Relaxed structures from a DFT study of interstitial O in amorphous InGaZnO4 of low density (5.24 g/cm³)

They can include metastable forms and reference structures, such as a clean host or a free molecule. Learned potentials proposed many of the starting structures, and made any amorphous part.

A periodic cell (Ga24In24O97Zn24, charge -2), relaxed in HSE06:
169
Lattice="13.4327 0 0 0 13.4327 0 0 0 13.4327" pbc="T T T"
O 3.009 0.206 0.084
O 1.634 2.708 0.37
Zn 7.194 12.478 0.501
Ga 3.356 1.975 0.592
Zn 7.418 3.831 0.61
O 13.26 5.125 0.829
In 1.562 9.887 0.799
In 9.6 6.452 0.91
O 12.904 9.601 0.985
Ga 8.486 9.391 1.247
O 10.081 8.493 1.342
In 4.218 12.592 1.431
In 13.134 7.188 1.546
O 3.301 10.664 1.511
Ga 0.995 3.953 1.576
O 7.139 8.136 1.572
Zn 3.177 6.613 1.745
O 8.306 5.188 1.795
O 4.26 1.328 2.029
O 1.611 7.863 2.087
O 6.964 2.83 2.247
O 6.416 13.064 2.183
O 2.336 4.86 2.416
O 11.253 6.091 2.398
Zn 11.632 4.204 2.554
O 8.453 10.572 2.641
Ga 5.955 1.443 2.719
O 13.209 3.129 2.717
Ga 12.592 10.094 2.74
O 5.597 10.2 2.846
O 4.493 7.301 3.004
Ga 5.979 8.375 2.954
O 0.916 10.606 3.052
O 10.143 3.274 3.219
O 12.493 8.287 3.332
Ga 3.841 10.505 3.289
In 8.138 4.051 3.513
O 11.328 11.086 3.536
O 3.524 12.357 3.498
In 6.926 11.593 3.637
Ga 11.037 7.249 3.841
Zn 1.508 8.784 3.795
O 0.068 0.174 3.932
Zn 1.49 12.239 4.021
O 9.396 7.964 4.139
Ga 0.064 1.997 4.181
Zn 2.082 4.46 4.244
In 9.644 10.083 4.296
O 5.839 1.16 4.513
Zn 11.909 12.665 4.542
O 3.38 9.331 4.579
Ga 10.281 2.196 4.674
O 1.697 2.628 4.698
O 6.384 8.168 4.748
O 7.231 5.226 4.912
O 10.337 0.369 4.995
O 8.491 2.579 5.088
In 4.453 7.449 5.149
Zn 4.386 13.218 5.061
Zn 7.898 7.021 5.155
O 8.381 11.509 5.194
O 12.034 2.546 5.303
O 5.705 11.823 5.347
O 11.531 6.668 5.528
O 4.212 5.43 5.621
O 1.24 5.494 5.636
O 1.047 8.693 5.612
Ga 7.008 1.785 5.78
O 2.093 11.729 5.818
In 0.017 7.074 6.084
O 10.463 9.6 6.151
O 12.353 11.882 6.321
Zn 2.058 1.861 6.419
Zn 6.018 4.864 6.373
Ga 7.121 11.943 6.484
Ga 9.546 0.209 6.647
O 3.697 0.672 6.61
Zn 10.295 7.756 6.627
In 2.63 9.807 6.582
O 7.691 0.323 6.714
O 5.997 2.88 6.859
O 8.638 7.008 6.944
O 0.47 0.986 7.018
In 2.755 5.186 7.037
O 3.655 7.954 7.07
Ga 11.065 10.944 7.175
In 0.701 12.313 7.189
In 12.269 2.181 7.368
O 10.072 1.828 7.48
O 3.046 3.211 7.461
Ga 4.5 2.113 7.574
O 10.037 12.329 7.824
O 1.078 10.164 8.039
O 12.872 7.539 8.075
O 7.083 11.258 8.105
O 5.99 5.775 8.168
O 3.837 10.989 8.224
Zn 3.502 12.944 8.288
O 12.632 3.868 8.603
O 1.825 5.855 8.675
In 7.63 7.141 8.69
O 11.509 9.994 8.7
Ga 13.18 9.197 8.843
Zn 5.577 10.327 8.939
Ga 9.122 2.118 9.047
In 4.376 7.437 8.995
O 1.633 12.62 9.034
O 4.348 1.1 9.099
O 6.127 8.49 9.067
In 13.169 5.817 9.217
O 12.126 1.312 9.351
Zn 6.687 4.419 9.526
O 7.489 2.633 9.614
O 9.244 8.214 9.602
Zn 7.892 12.086 9.59
Zn 10.711 13.034 9.645
In 2.358 10.592 9.808
Zn 0.193 0.184 9.917
O 8.912 0.398 9.886
Ga 10.219 9.665 10.023
Ga 11.928 3.011 10.119
O 10.136 3.095 10.242
O 8.2 5.614 10.2
O 3.481 8.934 10.275
O 12.284 12.268 10.334
O 5.057 4.023 10.422
Zn 2.351 5.178 10.429
O 11.485 5.884 10.416
O 0.444 9.512 10.544
O 9.361 11.201 10.562
O 6.202 11.373 10.645
In 4.261 2.221 10.825
O 3.853 6.423 10.802
O 2.366 3.303 10.938
O 0.69 6.04 11.138
In 9.75 6.834 11.088
O 3.273 12.086 11.158
In 7.67 1.321 11.444
O 11.275 9.118 11.393
O 5.653 0.77 11.541
Zn 9.029 4.163 11.482
Ga 5.032 12.496 11.539
O 1.032 0.801 11.565
O 12.852 3.338 11.682
Zn 0.579 7.907 11.769
In 12.591 10.905 11.785
Ga 1.073 2.584 11.991
Ga 3.69 7.962 11.984
Zn 6.332 10.21 12.248
In 4.635 4.91 12.264
In 12.381 5.382 12.312
Ga 1.966 12.825 12.274
O 5.436 8.581 12.364
Ga 9.374 11.597 12.394
O 8.217 2.861 12.606
O 10.272 5.294 12.71
O 8.595 7.508 12.727
O 2.114 8.554 12.741
O 8.418 13.15 12.666
O 0.927 11.432 12.791
O 4.356 2.932 12.896
O 6.533 5.179 12.948
O 12.496 7.397 13.034
O 10.972 11.214 13.107
In 6.587 7.148 13.244
O 8.025 10.534 13.271
O 5.439 11.878 13.259
O 4.012 6.531 13.426
Zn 11.239 9.094 13.361
